Relaxed structures: I-42d CuInSe2(103) on I-42d AgInSe2(101)

2 cells of CuInSe2(103) on 3 of AgInSe2(101), with [010] along [1-3-1]; the film is strained by +4.9% and −3.7% in the plane and +0.1% along its normal. The learned potential PET-MAD placed the film on the substrate, for up to three pairs of terminations. DFT then relaxed up to 6 Å on each side of the interface, with the rest of the substrate held and the rest of the film rigid, and the same atoms of each slab alone.

The interface (30 Ag, 28 Cu, 58 In and 116 Se atoms), relaxed in r2SCAN+rVV10:
232
Lattice="9.1924 6.639 0 -9.1924 6.639 0 0 0 64" pbc="T T F"
Se -5.031 7.857 7.462
Se 1.097 7.857 7.462
Se 7.225 7.857 7.462
Ag -3.186 6.378 8.166
Ag 2.943 6.378 8.166
Ag -0.121 13.017 8.166
Ag -0.314 2.544 8.888
Ag -3.378 9.183 8.888
Ag 2.75 9.183 8.888
Se -1.37 5.061 9.232
Se 4.758 5.061 9.232
Se 1.694 11.7 9.232
In -6.029 7.21 9.73
In 0.099 7.21 9.73
In 6.227 7.21 9.73
Se 1.633 2.544 10.556
Se -1.431 9.182 10.556
Se 4.698 9.182 10.556
In -3.044 4.623 11.193
In 3.084 4.623 11.193
In 0.02 11.262 11.193
Se -4.601 6.586 11.835
Se 1.527 6.586 11.835
Se 7.656 6.586 11.835
Ag 0 1.964 12.546
Ag -3.064 8.603 12.546
Ag 3.064 8.603 12.546
Se -1.565 3.978 13.226
Se 4.564 3.978 13.226
Se 1.5 10.616 13.226
Ag -6.128 5.991 13.905
Ag 0 5.991 13.905
Ag 6.128 5.991 13.905
Se 1.532 1.38 14.614
Se -1.532 8.019 14.614
Se 4.596 8.019 14.614
In -3.064 3.378 15.264
In 3.064 3.378 15.264
In 0 10.017 15.264
Se -4.564 5.392 15.944
Se 1.565 5.392 15.944
Se -1.5 12.031 15.944
In 0 0.766 16.624
In -3.064 7.405 16.624
In 3.064 7.405 16.624
Se -1.532 2.764 17.274
Se -4.596 9.403 17.274
Se 1.532 9.403 17.274
Ag -6.128 4.793 17.983
Ag 0 4.793 17.983
Ag 6.128 4.793 17.983
Se -7.693 6.806 18.662
Se -1.565 6.806 18.662
Se 4.564 6.806 18.662
Ag -6.128 8.819 19.342
Ag 0 8.819 19.342
Ag 6.128 8.819 19.342
Se -4.596 4.209 20.05
Se 1.532 4.209 20.05
Se -1.532 10.848 20.05
In -3.064 6.207 20.701
In 3.064 6.207 20.701
In 0 12.846 20.701
Se -1.5 1.581 21.381
Se -4.564 8.22 21.381
Se 1.565 8.22 21.381
In 0 3.594 22.06
In -3.064 10.233 22.06
In 3.064 10.233 22.06
Se -7.66 5.593 22.711
Se -1.532 5.593 22.711
Se 4.596 5.593 22.711
Ag -6.128 7.621 23.419
Ag 0 7.621 23.419
Ag 6.128 7.621 23.419
Se 1.5 2.995 24.099
Se -1.565 9.634 24.099
Se 4.564 9.634 24.099
Ag -3.064 5.009 24.778
Ag 3.064 5.009 24.778
Ag 0 11.648 24.778
Se -4.596 7.037 25.487
Se 1.532 7.037 25.487
Se 7.66 7.037 25.487
In 0 2.396 26.137
In -3.064 9.035 26.137
In 3.064 9.035 26.137
Se -1.5 4.41 26.817
Se 4.629 4.41 26.817
Se 1.565 11.049 26.817
In -6.128 6.423 27.497
In 0 6.423 27.497
In 6.128 6.423 27.497
Se 1.532 1.782 28.147
Se -1.532 8.421 28.147
Se 4.596 8.421 28.147
Ag 2.873 3.936 28.715
Ag -3.16 3.879 28.791
Ag 0.097 10.392 28.959
Se 7.747 5.885 29.495
Se 1.473 5.96 29.525
Se -4.703 5.809 29.593
Ag -3.181 7.885 30.103
Ag 2.973 8.042 30.192
Ag 0.332 1.075 30.483
Se -1.454 3.078 30.636
Se 4.552 3.347 30.692
Se 1.532 9.958 31.187
In -0.367 5.352 31.273
In 6.218 5.169 31.462
In -5.981 5.214 31.803
Se 4.643 7.195 32.148
Se -1.734 7.298 32.156
Se -7.284 7.371 32.602
In -2.84 2.421 32.712
In 3.075 3.092 32.768
Se 1.234 4.87 33.226
In 0.005 9.101 33.19
Se -4.011 4.648 33.524
Se -1.513 11.247 33.484
Cu 4.041 6.541 34.318
Se -1.082 1.463 34.471
Cu -0.229 3.602 34.571
Se 4.133 4.273 34.91
Cu -7.835 7.016 34.93
Cu -2.765 10.178 35.233
Se 1.397 11.287 35.288
Se -3.087 7.891 35.449
In -0.486 7.585 35.553
In -5.367 3.973 35.696
Se 4.048 8.008 36.177
Se -0.392 5.036 36.429
In 6.626 7.513 36.522
In 2.094 4.141 36.553
Se -6.859 8.14 36.83
Se -2.045 11.613 37.044
Cu -4.49 7.572 37.321
Cu 0.313 10.943 37.356
Se -4.147 5.192 37.72
Se 0.528 8.589 37.841
Cu -1.907 4.434 38.185
Cu 2.727 7.692 38.205
Se -1.693 2.085 38.683
Se 2.961 5.347 38.722
In 0.8 1.219 38.931
In 5.445 4.512 38.95
Se -3.691 8.579 39.393
Se 0.936 11.941 39.444
In -5.719 4.684 39.755
In -1.123 8.003 39.755
Se -0.797 5.432 40.103
Se 3.799 8.752 40.103
Cu 1.519 4.797 40.567
Cu 6.115 8.117 40.567
Se 1.909 2.442 40.991
Se 6.505 5.762 40.991
Cu -5.019 8.246 41.388
Cu -0.422 11.565 41.388
Se -4.851 5.886 41.902
Se -0.255 9.206 41.902
In -2.353 5.035 42.174
In 2.243 8.355 42.174
Se -2.26 2.469 42.618
Se 2.336 5.788 42.618
In 0.298 1.867 42.975
In 4.894 5.186 42.975
Se -3.972 9.254 43.323
Se 0.624 12.574 43.323
Cu -6.253 5.3 43.787
Cu -1.656 8.619 43.787
Se -1.266 6.264 44.211
Se 3.33 9.584 44.211
Cu 0.999 5.428 44.608
Cu 5.595 8.748 44.608
Se 1.166 3.069 45.122
Se 5.762 6.389 45.122
In -5.528 8.857 45.394
In -0.932 12.177 45.394
Se -5.435 6.29 45.838
Se -0.839 9.61 45.838
In -2.877 5.688 46.195
In 1.719 9.008 46.195
Se -2.551 3.118 46.543
Se 2.045 6.437 46.543
Cu -0.235 2.482 47.007
Cu 4.361 5.802 47.007
Se 0.155 0.127 47.431
Se 4.751 3.447 47.431
Cu -6.773 5.931 47.828
Cu -2.176 9.25 47.828
Se -2.009 6.891 48.342
Se 2.587 10.211 48.342
In 0.489 6.04 48.614
In 5.086 9.36 48.614
Se 0.582 3.473 49.058
Se 5.179 6.793 49.058
In 3.14 2.871 49.415
In 7.737 6.191 49.415
Se -5.726 6.939 49.763
Se -1.13 10.259 49.763
Cu -3.41 6.304 50.227
Cu 1.186 9.624 50.227
Se -3.02 3.949 50.651
Se 1.576 7.269 50.651
Cu -0.764 3.122 51.079
Cu 3.832 6.441 51.079
Se -0.589 0.754 51.572
Se 4.007 4.074 51.572
In -7.273 6.586 51.816
In -2.676 9.905 51.816
Se -2.641 7.331 52.272
Se 1.955 10.651 52.272
In -4.692 3.485 52.661
In -0.096 6.805 52.661
Se 0.401 4.208 52.915
Se 4.998 7.527 52.915
Cu 2.711 3.582 53.587
Cu 7.307 6.902 53.587
Se -6.219 7.775 53.874
Se -1.623 11.094 53.874
In -1.483 3.349 54.42
In 3.113 6.668 54.42
Cu -3.768 7.077 54.405
Cu 0.828 10.396 54.405
Se -3.701 4.562 54.789
Se 0.895 7.881 54.789
In -7.986 6.695 55.448
In -3.389 10.015 55.448
Se -1.15 1.182 55.699
Se 3.446 4.502 55.699
Se -3.216 7.847 56.547
Se 1.38 11.167 56.547

The strained slab of I-42d CuInSe2(103) alone (28 Cu, 28 In and 56 Se atoms), relaxed in r2SCAN+rVV10:
112
Lattice="9.1924 6.639 0 -9.1924 6.639 0 0 0 35.84" pbc="T T F"
Se -1.02 0.98 6.771
Se 3.577 4.3 6.771
Cu -0.756 3.031 7.588
Cu 3.84 6.35 7.588
Se -3.268 8.007 7.593
Se 1.328 11.327 7.593
Cu -8.291 6.975 8.002
Cu -3.695 10.294 8.002
In -1.101 7.335 8.616
In 3.495 10.655 8.616
Se -0.321 4.84 8.841
Se 4.276 8.159 8.841
In 2.274 4.122 8.975
In 6.871 7.441 8.975
Se -6.782 8.157 9.422
Se -2.186 11.476 9.422
Cu -4.32 7.683 9.709
Cu 0.276 11.002 9.709
Se -4.101 5.243 10.259
Se 0.495 8.562 10.259
Cu -1.844 4.376 10.71
Cu 2.752 7.695 10.71
Se -1.647 2.018 11.21
Se 2.949 5.337 11.21
In 0.85 1.202 11.48
In 5.446 4.522 11.48
Se -3.679 8.573 11.891
Se 0.917 11.892 11.891
In -5.721 4.693 12.277
In -1.124 8.012 12.277
Se -0.798 5.441 12.625
Se 3.798 8.761 12.625
Cu 1.518 4.806 13.089
Cu 6.114 8.126 13.089
Se 1.908 2.451 13.514
Se 6.504 5.771 13.514
Cu -5.02 8.255 13.91
Cu -0.424 11.574 13.91
Se -4.852 5.895 14.425
Se -0.256 9.215 14.425
In -2.354 5.044 14.696
In 2.242 8.364 14.696
Se -2.261 2.478 15.14
Se 2.335 5.797 15.14
In 0.297 1.876 15.497
In 4.893 5.195 15.497
Se -3.973 9.263 15.845
Se 0.623 12.583 15.845
Cu -6.254 5.309 16.309
Cu -1.657 8.628 16.309
Se -1.267 6.273 16.733
Se 3.329 9.593 16.733
Cu 0.998 5.438 17.13
Cu 5.594 8.757 17.13
Se 1.165 3.078 17.645
Se 5.761 6.398 17.645
In -5.529 8.866 17.916
In -0.933 12.186 17.916
Se -5.436 6.299 18.36
Se -0.84 9.619 18.36
In -2.878 5.697 18.717
In 1.718 9.017 18.717
Se -2.552 3.127 19.065
Se 2.044 6.446 19.065
Cu -0.236 2.491 19.529
Cu 4.36 5.811 19.529
Se 0.154 0.137 19.953
Se 4.75 3.456 19.953
Cu -6.774 5.94 20.35
Cu -2.177 9.259 20.35
Se -2.01 6.9 20.865
Se 2.586 10.22 20.865
In 0.488 6.049 21.136
In 5.085 9.369 21.136
Se 0.581 3.482 21.58
Se 5.178 6.802 21.58
In 3.139 2.88 21.937
In 7.735 6.2 21.937
Se -5.727 6.948 22.285
Se -1.131 10.268 22.285
Cu -3.411 6.313 22.749
Cu 1.185 9.633 22.749
Se -3.021 3.958 23.174
Se 1.575 7.278 23.174
Cu -0.765 3.131 23.602
Cu 3.831 6.45 23.602
Se -0.59 0.763 24.095
Se 4.006 4.083 24.095
In -7.274 6.595 24.339
In -2.677 9.914 24.339
Se -2.642 7.34 24.794
Se 1.954 10.66 24.794
In -4.694 3.494 25.184
In -0.097 6.814 25.184
Se 0.4 4.217 25.437
Se 4.997 7.536 25.437
Cu 2.71 3.591 26.11
Cu 7.306 6.911 26.11
Se -6.221 7.784 26.397
Se -1.624 11.103 26.397
In -1.485 3.358 26.943
In 3.112 6.677 26.943
Cu -3.769 7.086 26.928
Cu 0.827 10.405 26.928
Se -3.703 4.571 27.311
Se 0.894 7.89 27.311
In -7.987 6.704 27.971
In -3.39 10.024 27.971
Se -1.151 1.191 28.222
Se 3.445 4.511 28.222
Se -3.217 7.856 29.07
Se 1.379 11.176 29.07

The interface (30 Ag, 28 Cu, 58 In and 116 Se atoms), relaxed in r2SCAN+rVV10:
232
Lattice="9.1924 6.639 0 -9.1924 6.639 0 0 0 64" pbc="T T F"
Se -5.031 7.857 7.47
Se 1.097 7.857 7.47
Se 7.225 7.857 7.47
Ag -3.186 6.378 8.175
Ag 2.943 6.378 8.175
Ag -0.121 13.017 8.175
Ag -0.314 2.544 8.897
Ag -3.378 9.183 8.897
Ag 2.75 9.183 8.897
Se -1.37 5.061 9.24
Se 4.758 5.061 9.24
Se 1.694 11.7 9.24
In -6.029 7.21 9.738
In 0.099 7.21 9.738
In 6.227 7.21 9.738
Se 1.633 2.544 10.565
Se -1.431 9.182 10.565
Se 4.698 9.182 10.565
In -3.044 4.623 11.201
In 3.084 4.623 11.201
In 0.02 11.262 11.201
Se -4.601 6.586 11.843
Se 1.527 6.586 11.843
Se 7.656 6.586 11.843
Ag 0 1.964 12.554
Ag -3.064 8.603 12.554
Ag 3.064 8.603 12.554
Se -1.565 3.978 13.234
Se 4.564 3.978 13.234
Se 1.5 10.616 13.234
Ag -6.128 5.991 13.914
Ag 0 5.991 13.914
Ag 6.128 5.991 13.914
Se 1.532 1.38 14.622
Se -1.532 8.019 14.622
Se 4.596 8.019 14.622
In -3.064 3.378 15.273
In 3.064 3.378 15.273
In 0 10.017 15.273
Se -4.564 5.392 15.952
Se 1.565 5.392 15.952
Se -1.5 12.031 15.952
In 0 0.766 16.632
In -3.064 7.405 16.632
In 3.064 7.405 16.632
Se -1.532 2.764 17.283
Se -4.596 9.403 17.283
Se 1.532 9.403 17.283
Ag -6.128 4.793 17.991
Ag 0 4.793 17.991
Ag 6.128 4.793 17.991
Se -7.693 6.806 18.671
Se -1.565 6.806 18.671
Se 4.564 6.806 18.671
Ag -6.128 8.819 19.35
Ag 0 8.819 19.35
Ag 6.128 8.819 19.35
Se -4.596 4.209 20.058
Se 1.532 4.209 20.058
Se -1.532 10.848 20.058
In -3.064 6.207 20.709
In 3.064 6.207 20.709
In 0 12.846 20.709
Se -1.5 1.581 21.389
Se -4.564 8.22 21.389
Se 1.565 8.22 21.389
In 0 3.594 22.068
In -3.064 10.233 22.068
In 3.064 10.233 22.068
Se -7.66 5.593 22.719
Se -1.532 5.593 22.719
Se 4.596 5.593 22.719
Ag -6.128 7.621 23.427
Ag 0 7.621 23.427
Ag 6.128 7.621 23.427
Se 1.5 2.995 24.107
Se -1.565 9.634 24.107
Se 4.564 9.634 24.107
Ag -3.064 5.009 24.787
Ag 3.064 5.009 24.787
Ag 0 11.648 24.787
Se -4.596 7.037 25.495
Se 1.532 7.037 25.495
Se 7.66 7.037 25.495
In 0 2.396 26.146
In -3.064 9.035 26.146
In 3.064 9.035 26.146
Se -1.5 4.41 26.825
Se 4.629 4.41 26.825
Se 1.565 11.049 26.825
In -6.128 6.423 27.505
In 0 6.423 27.505
In 6.128 6.423 27.505
Se 1.532 1.782 28.156
Se -1.532 8.421 28.156
Se 4.596 8.421 28.156
Ag -0.075 10.484 28.84
Ag -2.941 3.72 28.932
Ag 3.023 3.869 28.868
Se -4.535 5.822 29.449
Se 7.692 5.914 29.509
Se 1.324 5.734 29.643
Ag -0.094 1.426 30.215
Ag 3.188 7.525 30.171
Ag -2.992 7.804 30.292
Se 1.7 9.774 30.651
Se -4.488 9.887 30.821
Se -1.788 3.174 31.251
In -6.269 5.352 31.3
In 6.174 5.3 31.518
In -0.074 5.017 31.765
Se -7.702 7.308 32.172
Se 4.516 7.058 32.324
Se -1.381 7.248 32.356
In 3.199 2.491 32.801
In 0.522 9.004 32.79
In -3.442 2.602 33.263
Se -4.86 4.879 33.413
Se -1.484 10.671 33.396
Se 1.847 4.74 33.509
Se -0.28 12.267 34.756
In -2.438 7.409 34.903
Se 1.969 8.589 34.936
Se -4.687 8.688 34.963
In 2.215 11.185 35.043
Se -2.051 4.881 35.381
In 5.683 7.859 35.689
In 0.475 4.321 35.754
Se 5.318 5.321 35.948
Se 0.708 1.753 36.108
Cu -1.593 11.352 36.577
Cu -6.188 7.903 36.67
Se -1.292 8.91 36.805
Se -5.707 5.551 37.068
Cu 0.961 8.106 37.139
Cu -3.372 4.719 37.388
Se 1.316 5.766 37.755
Se 5.89 9.019 38.012
In 3.846 4.968 38.058
In -0.807 1.512 38.211
Se -5.346 9.043 38.626
Se -0.728 12.223 38.639
In -2.796 8.414 38.901
In 1.816 11.63 38.991
Se 2.055 9.036 39.178
Se -2.434 5.844 39.296
Cu -0.08 5.207 39.684
Cu 4.326 8.485 39.797
Se 0.231 2.83 40.169
Se 4.827 6.15 40.169
Cu 2.496 1.995 40.566
Cu 7.093 5.314 40.566
Se -6.529 6.275 41.08
Se -1.932 9.594 41.08
In -4.03 5.424 41.352
In 0.566 8.743 41.352
Se -3.937 2.857 41.796
Se 0.659 6.176 41.796
In -1.379 2.255 42.153
In 3.217 5.574 42.153
Se 3.543 3.003 42.501
Se 8.139 6.323 42.501
Cu -3.334 9.007 42.965
Cu 1.262 12.327 42.965
Se -2.944 6.652 43.389
Se 1.652 9.972 43.389
Cu -0.679 5.817 43.786
Cu 3.917 9.136 43.786
Se -0.511 3.458 44.3
Se 4.085 6.777 44.3
In 1.987 2.606 44.572
In 6.583 5.926 44.572
Se -7.112 6.679 45.016
Se -2.516 9.998 45.016
In -4.554 6.077 45.373
In 0.042 9.396 45.373
Se -4.228 3.506 45.721
Se 0.368 6.825 45.721
Cu -1.913 2.871 46.185
Cu 2.684 6.19 46.185
Se 3.074 3.835 46.609
Se 7.67 7.155 46.609
Cu -8.45 6.319 47.006
Cu -3.854 9.639 47.006
Se -3.686 7.279 47.52
Se 0.91 10.599 47.52
In -1.188 6.428 47.792
In 3.408 9.748 47.792
Se -1.095 3.861 48.236
Se 3.501 7.181 48.236
In 1.463 3.259 48.593
In 6.059 6.579 48.593
Se -7.404 7.327 48.941
Se -2.807 10.647 48.941
Cu -5.088 6.692 49.405
Cu -0.491 10.012 49.405
Se -4.698 4.338 49.829
Se -0.101 7.657 49.829
Cu -2.433 3.502 50.226
Cu 2.164 6.821 50.226
Se 2.331 4.462 50.74
Se 6.927 7.782 50.74
In 0.233 0.292 51.012
In 4.829 3.611 51.012
Se -4.296 7.695 51.488
Se 0.3 11.014 51.488
In -1.714 7.128 51.824
In 2.882 10.447 51.824
Se -1.47 4.547 52.161
Se 3.126 7.867 52.161
Cu 0.807 3.84 52.555
Cu 5.404 7.159 52.555
Se 1.303 1.517 53.084
Se 5.9 4.837 53.084
Cu -5.46 7.523 53.648
Cu -0.864 10.843 53.648
Se -5.468 5.046 53.945
Se -0.872 8.366 53.945
In -2.935 4.248 54.35
In 1.662 7.568 54.35
Se 1.795 4.918 54.504
Se 6.391 8.237 54.504
In -0.454 0.365 54.626
In 4.142 3.684 54.626
Cu -2.505 7.386 55.37
Cu 2.091 10.705 55.37
Cu -0.092 4.981 55.744
Cu 4.504 8.301 55.744
Se -4.677 8.171 55.818
Se -0.08 11.491 55.818
Se -2.159 5.334 56.53
Se 2.438 8.654 56.53

The strained slab of I-42d CuInSe2(103) alone (28 Cu, 28 In and 56 Se atoms), relaxed in r2SCAN+rVV10:
112
Lattice="9.1924 6.639 0 -9.1924 6.639 0 0 0 35.84" pbc="T T F"
Se -4.902 8.426 6.868
Se -0.306 11.746 6.868
Se -2.165 5.101 7.671
Se 2.432 8.42 7.671
In -2.831 7.618 7.871
In 1.765 10.938 7.871
Se 0.735 2.002 8.507
Se 5.331 5.321 8.507
In 0.038 4.445 8.79
In 4.634 7.765 8.79
Cu -6.07 8.113 8.886
Cu -1.474 11.432 8.886
Se -5.81 5.645 9.412
Se -1.214 8.964 9.412
Cu -3.477 4.917 9.7
Cu 1.119 8.236 9.7
Se -3.227 2.559 10.418
Se 1.369 5.878 10.418
In -0.737 1.496 10.6
In 3.859 4.815 10.6
Se -5.329 8.914 11.075
Se -0.732 12.233 11.075
In -2.755 8.387 11.442
In 1.841 11.707 11.442
Se -2.465 5.805 11.758
Se 2.131 9.124 11.758
Cu -0.132 5.19 12.2
Cu 4.464 8.51 12.2
Se 0.234 2.83 12.659
Se 4.83 6.149 12.659
Cu 2.499 1.994 13.056
Cu 7.095 5.314 13.056
Se -6.526 6.274 13.57
Se -1.93 9.594 13.57
In -4.028 5.423 13.842
In 0.569 8.742 13.842
Se -3.935 2.856 14.286
Se 0.661 6.176 14.286
In -1.377 2.254 14.643
In 3.219 5.574 14.643
Se 3.546 3.003 14.991
Se 8.142 6.322 14.991
Cu -3.331 9.007 15.455
Cu 1.265 12.326 15.455
Se -2.941 6.652 15.879
Se 1.655 9.971 15.879
Cu -0.676 5.816 16.276
Cu 3.92 9.136 16.276
Se -0.509 3.457 16.79
Se 4.088 6.776 16.79
In 1.99 2.606 17.062
In 6.586 5.925 17.062
Se -7.11 6.678 17.506
Se -2.514 9.997 17.506
In -4.552 6.076 17.863
In 0.044 9.395 17.863
Se -4.226 3.505 18.211
Se 0.37 6.824 18.211
Cu -1.91 2.87 18.675
Cu 2.686 6.189 18.675
Se 3.076 3.834 19.099
Se 7.673 7.154 19.099
Cu -8.447 6.318 19.496
Cu -3.851 9.638 19.496
Se -3.684 7.279 20.011
Se 0.912 10.598 20.011
In -1.185 6.428 20.282
In 3.411 9.747 20.282
Se -1.092 3.861 20.726
Se 3.504 7.18 20.726
In 1.466 3.259 21.083
In 6.062 6.578 21.083
Se -7.401 7.327 21.431
Se -2.805 10.646 21.431
Cu -5.085 6.692 21.895
Cu -0.489 10.011 21.895
Se -4.695 4.337 22.319
Se -0.099 7.656 22.319
Cu -2.43 3.501 22.716
Cu 2.166 6.821 22.716
Se 2.334 4.462 23.231
Se 6.93 7.781 23.231
In 0.236 0.291 23.502
In 4.832 3.611 23.502
Se -4.293 7.694 23.978
Se 0.303 11.014 23.978
In -1.711 7.128 24.314
In 2.885 10.447 24.314
Se -1.468 4.546 24.651
Se 3.129 7.866 24.651
Cu 0.81 3.839 25.045
Cu 5.406 7.159 25.045
Se 1.306 1.516 25.574
Se 5.902 4.836 25.574
Cu -5.458 7.523 26.138
Cu -0.862 10.842 26.138
Se -5.466 5.045 26.435
Se -0.869 8.365 26.435
In -2.932 4.248 26.84
In 1.664 7.567 26.84
Se 1.797 4.917 26.994
Se 6.393 8.237 26.994
In -0.452 0.364 27.116
In 4.144 3.683 27.116
Cu -2.502 7.385 27.86
Cu 2.094 10.705 27.86
Cu -0.089 4.981 28.234
Cu 4.507 8.3 28.234
Se -4.674 8.171 28.308
Se -0.078 11.49 28.308
Se -2.156 5.333 29.02
Se 2.44 8.653 29.02

The interface (30 Ag, 28 Cu, 58 In and 116 Se atoms), relaxed in r2SCAN+rVV10:
232
Lattice="9.1924 6.639 0 -9.1924 6.639 0 0 0 64" pbc="T T F"
Se -1.385 5.175 7.603
Se 4.744 5.175 7.603
Se 1.68 11.814 7.603
Se 1.494 2.68 8.514
Se -1.57 9.319 8.514
Se 4.558 9.319 8.514
In -6.527 7.086 8.891
In -0.399 7.086 8.891
In 5.729 7.086 8.891
In -3.083 4.545 9.414
In 3.045 4.545 9.414
In -0.019 11.184 9.414
Se -4.416 6.675 10.264
Se 1.713 6.675 10.264
Se 7.841 6.675 10.264
Ag 0.228 2.178 10.747
Ag -2.836 8.817 10.747
Ag 3.292 8.817 10.747
Se -1.597 3.963 11.498
Se 4.532 3.963 11.498
Se 1.468 10.602 11.498
Ag -6.144 5.971 12.142
Ag -0.015 5.971 12.142
Ag 6.113 5.971 12.142
Se 1.532 1.38 12.899
Se -1.532 8.019 12.899
Se 4.596 8.019 12.899
In -3.064 3.378 13.55
In 3.064 3.378 13.55
In 0 10.017 13.55
Se -4.564 5.392 14.229
Se 1.565 5.392 14.229
Se -1.5 12.031 14.229
In 0 0.766 14.909
In -3.064 7.405 14.909
In 3.064 7.405 14.909
Se -1.532 2.764 15.559
Se -4.596 9.403 15.559
Se 1.532 9.403 15.559
Ag -6.128 4.793 16.268
Ag 0 4.793 16.268
Ag 6.128 4.793 16.268
Se -7.693 6.806 16.947
Se -1.565 6.806 16.947
Se 4.564 6.806 16.947
Ag -6.128 8.819 17.627
Ag 0 8.819 17.627
Ag 6.128 8.819 17.627
Se -4.596 4.209 18.335
Se 1.532 4.209 18.335
Se -1.532 10.848 18.335
In -3.064 6.207 18.986
In 3.064 6.207 18.986
In 0 12.846 18.986
Se -1.5 1.581 19.666
Se -4.564 8.22 19.666
Se 1.565 8.22 19.666
In 0 3.594 20.345
In -3.064 10.233 20.345
In 3.064 10.233 20.345
Se -7.66 5.593 20.996
Se -1.532 5.593 20.996
Se 4.596 5.593 20.996
Ag -6.128 7.621 21.704
Ag 0 7.621 21.704
Ag 6.128 7.621 21.704
Se 1.5 2.995 22.384
Se -1.565 9.634 22.384
Se 4.564 9.634 22.384
Ag -3.064 5.009 23.063
Ag 3.064 5.009 23.063
Ag 0 11.648 23.063
Se -4.596 7.037 23.772
Se 1.532 7.037 23.772
Se 7.66 7.037 23.772
In 0 2.396 24.422
In -3.064 9.035 24.422
In 3.064 9.035 24.422
Se -1.5 4.41 25.102
Se 4.629 4.41 25.102
Se 1.565 11.049 25.102
In -6.128 6.423 25.782
In 0 6.423 25.782
In 6.128 6.423 25.782
Se 1.532 1.782 26.432
Se -1.532 8.421 26.432
Se 4.596 8.421 26.432
Ag -3.064 3.811 27.141
Ag 3.064 3.811 27.141
Ag 0 10.45 27.141
Se -4.629 5.824 27.82
Se 1.5 5.824 27.82
Se 7.628 5.824 27.82
Ag 0 1.198 28.5
Ag -3.064 7.837 28.5
Ag 3.064 7.837 28.5
Se 1.675 9.974 29.031
Se -1.498 3.255 29.228
Se -4.629 9.832 29.241
In 6.032 5.268 29.796
In 0.04 5.249 29.921
In -6.085 5.316 29.912
Se -1.461 7.273 30.48
Se 4.468 7.181 30.565
Se -7.623 7.25 30.775
In -0.031 9.427 30.881
In -3.163 2.526 31.114
In 3.214 2.547 31.376
Se -1.318 11.573 31.548
Se -4.626 4.537 31.924
Se 1.753 4.693 31.986
Ag -2.743 6.259 32.581
Ag 2.782 7.046 32.681
Se -1.532 1.532 32.904
Se 1.069 9.032 33.088
Ag -8.377 6.336 33.234
Se -4.229 8.474 33.181
Ag -2.839 10.6 33.361
Ag -1.712 3.864 33.757
Ag 2.639 10.879 34.044
In 1.068 4.585 34.675
Se -1.09 6.086 34.689
Se 3.815 8.412 34.685
In 6.199 7.668 35.022
Se 1.343 1.962 35.125
In -0.02 11.422 35.39
In -5.331 8.053 35.517
Se 6.486 5.185 35.62
Se -4.916 5.459 35.834
Se -0.035 8.891 36.103
Cu -2.471 4.925 36.312
Cu 2.244 8.127 36.485
Se 2.474 5.704 36.699
Se -1.995 2.594 36.913
Cu 0.276 1.703 37.258
Cu 4.672 4.909 37.281
Se -4.298 9.189 37.654
Se 0.407 12.639 37.77
In -6.345 5.122 38.014
In -1.728 8.501 37.96
Se -1.713 5.919 38.458
Se 2.969 9.196 38.511
In 0.86 5.332 38.752
In 5.516 8.618 38.797
Se 5.789 6.021 39.145
Se 1.238 2.765 39.19
Cu -5.657 8.745 39.605
Cu -1.061 12.07 39.59
Se -5.291 6.395 40.04
Se -0.695 9.715 40.04
Cu -3.026 5.56 40.437
Cu 1.57 8.879 40.437
Se -2.859 3.2 40.951
Se 1.737 6.52 40.951
In -0.36 2.349 41.223
In 4.236 5.669 41.223
Se -4.864 9.741 41.666
Se -0.267 13.06 41.666
In -6.902 5.819 42.023
In -2.306 9.139 42.023
Se -1.98 6.568 42.372
Se 2.617 9.887 42.372
Cu 0.336 5.933 42.836
Cu 4.932 9.252 42.836
Se 0.726 3.578 43.26
Se 5.322 6.897 43.26
Cu 2.991 2.742 43.657
Cu 7.587 6.062 43.657
Se -6.034 7.022 44.171
Se -1.438 10.342 44.171
In -3.535 6.171 44.443
In 1.061 9.491 44.443
Se -3.442 3.604 44.886
Se 1.154 6.924 44.886
In -0.885 3.002 45.243
In 3.712 6.322 45.243
Se -0.558 0.431 45.592
Se 4.038 3.751 45.592
Cu -7.435 6.435 46.056
Cu -2.839 9.755 46.056
Se -2.449 7.4 46.48
Se 2.147 10.719 46.48
Cu -0.184 6.564 46.877
Cu 4.412 9.884 46.877
Se -0.016 4.205 47.391
Se 4.58 7.524 47.391
In 2.482 3.354 47.663
In 7.078 6.673 47.663
Se -6.618 7.426 48.107
Se -2.021 10.746 48.107
In -4.06 6.824 48.464
In 0.537 10.144 48.464
Se -3.733 4.253 48.812
Se 0.863 7.573 48.812
Cu -1.418 3.618 49.276
Cu 3.179 6.938 49.276
Se -1.028 1.263 49.7
Se 3.568 4.583 49.7
Cu -7.955 7.067 50.097
Cu -3.359 10.386 50.097
Se -3.192 8.027 50.611
Se 1.405 11.346 50.611
In -5.289 3.856 50.883
In -0.693 7.176 50.883
Se -0.626 4.621 51.359
Se 3.97 7.94 51.359
In 1.956 4.054 51.695
In 6.552 7.373 51.695
Se -6.993 8.112 52.032
Se -2.397 11.431 52.032
Cu -4.715 7.405 52.426
Cu -0.119 10.724 52.426
Se -4.219 5.082 52.954
Se 0.377 8.401 52.954
Cu -1.791 4.449 53.519
Cu 2.806 7.769 53.519
Se -1.798 1.972 53.816
Se 2.798 5.291 53.816
In 0.735 1.174 54.221
In 5.332 4.494 54.221
Se -3.728 8.482 54.375
Se 0.868 11.802 54.375
In -1.381 7.249 54.497
In 3.215 10.568 54.497
Cu 1.165 4.311 55.241
Cu 5.761 7.631 55.241
Cu -5.615 8.546 55.615
Cu -1.018 11.866 55.615
Se -1.007 5.097 55.689
Se 3.59 8.416 55.689
Se 1.511 2.26 56.401
Se 6.108 5.579 56.401
